Relaxed structures from a DFT study of the hcp Ru(0001) / about 10 Å of melt-quenched Ta / hcp Ru(0001) junction

They can include metastable forms and reference structures, such as a clean host or a free molecule. Learned potentials proposed many of the starting structures, and made any amorphous part.

One of the parted halves (Ru48), relaxed in r2SCAN with the first 24 atoms held:
48
Lattice="9.3677 0 0 -4.6838 8.1127 0 0 0 43" pbc="T T F"
Ru 3.123 0 6.5
Ru 7.806 0 6.5
Ru 0.781 1.352 6.5
Ru 5.464 1.352 6.5
Ru -1.561 2.704 6.5
Ru 3.123 2.704 6.5
Ru 0.781 4.056 6.5
Ru 5.464 4.056 6.5
Ru -1.561 5.408 6.5
Ru 3.123 5.408 6.5
Ru -3.903 6.761 6.5
Ru 0.781 6.761 6.5
Ru 0 0 8.631
Ru 4.684 0 8.631
Ru 2.342 1.352 8.631
Ru 7.026 1.352 8.631
Ru 0 2.704 8.631
Ru 4.684 2.704 8.631
Ru -2.342 4.056 8.631
Ru 2.342 4.056 8.631
Ru 0 5.408 8.631
Ru 4.684 5.408 8.631
Ru -2.342 6.761 8.631
Ru 2.342 6.761 8.631
Ru 3.12 0 10.763
Ru 7.804 0 10.763
Ru 0.778 1.352 10.763
Ru 5.462 1.352 10.763
Ru 3.12 2.704 10.763
Ru 7.804 2.704 10.763
Ru 0.778 4.056 10.763
Ru 5.462 4.056 10.763
Ru -1.564 5.409 10.763
Ru 3.12 5.408 10.763
Ru 0.778 6.761 10.763
Ru 5.462 6.761 10.763
Ru 9.364 0.001 12.814
Ru 2.338 1.352 12.813
Ru 7.022 1.352 12.814
Ru -0.004 2.703 12.814
Ru 4.68 2.705 12.814
Ru 2.339 4.057 12.814
Ru 7.022 4.056 12.813
Ru -0.004 5.409 12.814
Ru 4.68 5.408 12.813
Ru -2.345 6.761 12.814
Ru 2.338 6.76 12.813
Ru -0.004 8.112 12.814

One of the parted halves (Ru72Ta41), relaxed in r2SCAN with the first 24 atoms held:
113
Lattice="9.3677 0 0 -4.6838 8.1127 0 0 0 43" pbc="T T F"
Ru 2.894 0.246 33.532
Ru 7.578 0.246 33.532
Ru 0.552 1.599 33.532
Ru 5.236 1.599 33.532
Ru 2.894 2.951 33.532
Ru 7.578 2.951 33.532
Ru 0.552 4.303 33.532
Ru 5.236 4.303 33.532
Ru -1.79 5.655 33.532
Ru 2.894 5.655 33.532
Ru 0.552 7.007 33.532
Ru 5.236 7.007 33.532
Ru 4.456 0.246 35.663
Ru 9.139 0.246 35.663
Ru 2.114 1.599 35.663
Ru 6.798 1.599 35.663
Ru -0.228 2.951 35.663
Ru 4.456 2.951 35.663
Ru 2.114 4.303 35.663
Ru 6.798 4.303 35.663
Ru -0.228 5.655 35.663
Ru 4.456 5.655 35.663
Ru -2.57 7.007 35.663
Ru 2.114 7.007 35.663
Ru -1.597 5.475 14.638
Ru 5.129 6.622 14.601
Ru 1.95 4.961 14.79
Ru 0.705 7.247 14.776
Ru 2.975 0.055 15.05
Ru -0.15 3.127 15.087
Ru 7.301 1.026 15.345
Ru 2.3 2.566 15.427
Ru 4.858 1.969 15.633
Ru 4.507 4.463 15.845
Ru 0.452 0.646 15.94
Ru 6.987 3.527 16.213
Ta 3.079 6.742 16.168
Ta 0.051 5.278 16.532
Ta -2.824 6.428 16.631
Ta 0.393 8.002 17.036
Ta 2.716 1.085 17.467
Ta 0.237 2.575 17.623
Ta 2.537 4.127 17.552
Ta 7.357 1.148 17.901
Ta 4.877 2.798 18.105
Ta -2.061 4.169 18.62
Ta 4.745 5.587 18.628
Ta 1.906 6.609 18.79
Ta 0.678 0.046 19.088
Ta -1.328 6.809 19.242
Ta 0.558 4.467 19.598
Ta 5.085 0.719 19.983
Ta 2.254 2.088 20.082
Ta -0.841 2.269 20.526
Ta 5.67 3.243 20.804
Ta 3.206 4.714 20.787
Ta 3.22 7.69 20.753
Ta 5.578 6.281 21.371
Ta -1.453 4.85 21.515
Ta 0.812 6.443 21.738
Ta -1.58 7.855 21.993
Ta 1.131 3.624 22.361
Ta 0.405 0.748 22.602
Ta 6.453 1.061 22.619
Ta 3.632 2.292 22.733
Ta 5.492 4.353 23.306
Ta 3.098 6.367 23.273
Ta -1.325 3.05 23.717
Ta -1.636 5.827 24.358
Ta 0.717 7.509 24.744
Ta 2.965 0.493 24.845
Ta 0.812 4.894 24.831
Ta 5.286 6.837 24.89
Ta 7.938 0.62 25.027
Ta 1.003 2.173 25.076
Ta 5.474 2.158 25.065
Ta 3.49 4.194 25.078
Ru 6.653 4.341 26.313
Ru -0.395 3.055 27.004
Ru -0.264 5.687 27.048
Ru 2.15 6.946 26.984
Ru -2.537 7.02 27.057
Ru 9.189 0.25 27.182
Ru 4.465 0.307 27.168
Ru 2.199 1.599 27.248
Ru 6.8 1.639 27.228
Ru 2.089 4.27 27.216
Ru 4.469 5.646 27.189
Ru 4.455 2.989 27.293
Ru -1.81 5.621 29.243
Ru 0.575 6.991 29.197
Ru 2.902 0.219 29.292
Ru 7.581 0.212 29.26
Ru 0.535 1.631 29.265
Ru 5.246 1.586 29.333
Ru 7.573 2.981 29.304
Ru 0.5 4.31 29.25
Ru 5.276 4.321 29.314
Ru 2.897 5.659 29.289
Ru 5.258 6.999 29.291
Ru 2.876 2.947 29.352
Ru 4.463 0.23 31.41
Ru 9.145 0.249 31.394
Ru 2.106 1.586 31.419
Ru 6.811 1.593 31.41
Ru -0.232 2.954 31.406
Ru 4.459 2.954 31.416
Ru 2.095 4.315 31.41
Ru 6.805 4.306 31.406
Ru -0.233 5.663 31.387
Ru 4.451 5.659 31.413
Ru -2.562 7 31.402
Ru 2.109 7.007 31.399

One of the parted halves (Ru72Ta41, net moment 0.7 μB), relaxed in r2SCAN with the first 24 atoms held:
113
Lattice="9.3677 0 0 -4.6838 8.1127 0 0 0 43" pbc="T T F"
Ru 2.894 0.246 33.532
Ru 7.578 0.246 33.532
Ru 0.552 1.599 33.532
Ru 5.236 1.599 33.532
Ru 2.894 2.951 33.532
Ru 7.578 2.951 33.532
Ru 0.552 4.303 33.532
Ru 5.236 4.303 33.532
Ru -1.79 5.655 33.532
Ru 2.894 5.655 33.532
Ru 0.552 7.007 33.532
Ru 5.236 7.007 33.532
Ru 4.456 0.246 35.663
Ru 9.139 0.246 35.663
Ru 2.114 1.599 35.663
Ru 6.798 1.599 35.663
Ru -0.228 2.951 35.663
Ru 4.456 2.951 35.663
Ru 2.114 4.303 35.663
Ru 6.798 4.303 35.663
Ru -0.228 5.655 35.663
Ru 4.456 5.655 35.663
Ru -2.57 7.007 35.663
Ru 2.114 7.007 35.663
Ru -1.579 5.483 14.632
Ru 5.122 6.629 14.602
Ru 1.928 4.967 14.788
Ru 0.681 7.245 14.773
Ru 2.953 0.067 15.042
Ru -0.17 3.131 15.094
Ru 7.288 1.025 15.339
Ru 2.285 2.58 15.434
Ru 4.84 1.972 15.628
Ru 4.502 4.471 15.848
Ru 0.439 0.652 15.941
Ru 6.974 3.523 16.222
Ta 3.067 6.744 16.162
Ta 0.046 5.278 16.553
Ta -2.823 6.43 16.626
Ta 0.384 8.007 17.029
Ta 2.708 1.087 17.466
Ta 0.232 2.576 17.63
Ta 2.531 4.13 17.555
Ta 7.351 1.149 17.896
Ta 4.869 2.801 18.105
Ta -2.068 4.173 18.625
Ta 4.741 5.592 18.622
Ta 1.897 6.612 18.788
Ta 0.676 0.05 19.092
Ta -1.33 6.812 19.241
Ta 0.553 4.468 19.602
Ta 5.083 0.723 19.98
Ta 2.251 2.091 20.084
Ta -0.848 2.27 20.529
Ta 5.662 3.246 20.804
Ta 3.202 4.718 20.785
Ta 3.216 7.69 20.751
Ta 5.576 6.28 21.367
Ta -1.456 4.852 21.518
Ta 0.808 6.447 21.736
Ta -1.585 7.858 21.992
Ta 1.128 3.628 22.362
Ta 0.403 0.75 22.601
Ta 6.45 1.063 22.62
Ta 3.629 2.295 22.733
Ta 5.49 4.355 23.306
Ta 3.097 6.367 23.272
Ta -1.327 3.05 23.72
Ta -1.635 5.828 24.359
Ta 0.719 7.509 24.746
Ta 2.967 0.494 24.845
Ta 0.811 4.894 24.833
Ta 5.287 6.839 24.889
Ta 7.938 0.619 25.026
Ta 1.003 2.172 25.075
Ta 5.474 2.159 25.066
Ta 3.49 4.196 25.079
Ru 6.653 4.342 26.314
Ru -0.395 3.055 27.005
Ru -0.265 5.687 27.049
Ru 2.149 6.947 26.985
Ru -2.537 7.021 27.056
Ru 9.188 0.25 27.181
Ru 4.465 0.308 27.168
Ru 2.198 1.599 27.247
Ru 6.8 1.639 27.227
Ru 2.089 4.271 27.216
Ru 4.469 5.647 27.188
Ru 4.454 2.989 27.293
Ru -1.811 5.621 29.243
Ru 0.574 6.992 29.197
Ru 2.902 0.22 29.292
Ru 7.581 0.213 29.261
Ru 0.534 1.632 29.264
Ru 5.246 1.587 29.333
Ru 7.573 2.981 29.304
Ru 0.499 4.31 29.25
Ru 5.275 4.321 29.314
Ru 2.897 5.66 29.29
Ru 5.258 6.999 29.291
Ru 2.876 2.947 29.352
Ru 4.463 0.23 31.41
Ru 9.145 0.249 31.394
Ru 2.106 1.587 31.419
Ru 6.811 1.593 31.41
Ru -0.232 2.954 31.406
Ru 4.459 2.954 31.416
Ru 2.095 4.315 31.41
Ru 6.805 4.307 31.405
Ru -0.234 5.663 31.388
Ru 4.451 5.659 31.413
Ru -2.562 7 31.402
Ru 2.109 7.008 31.399
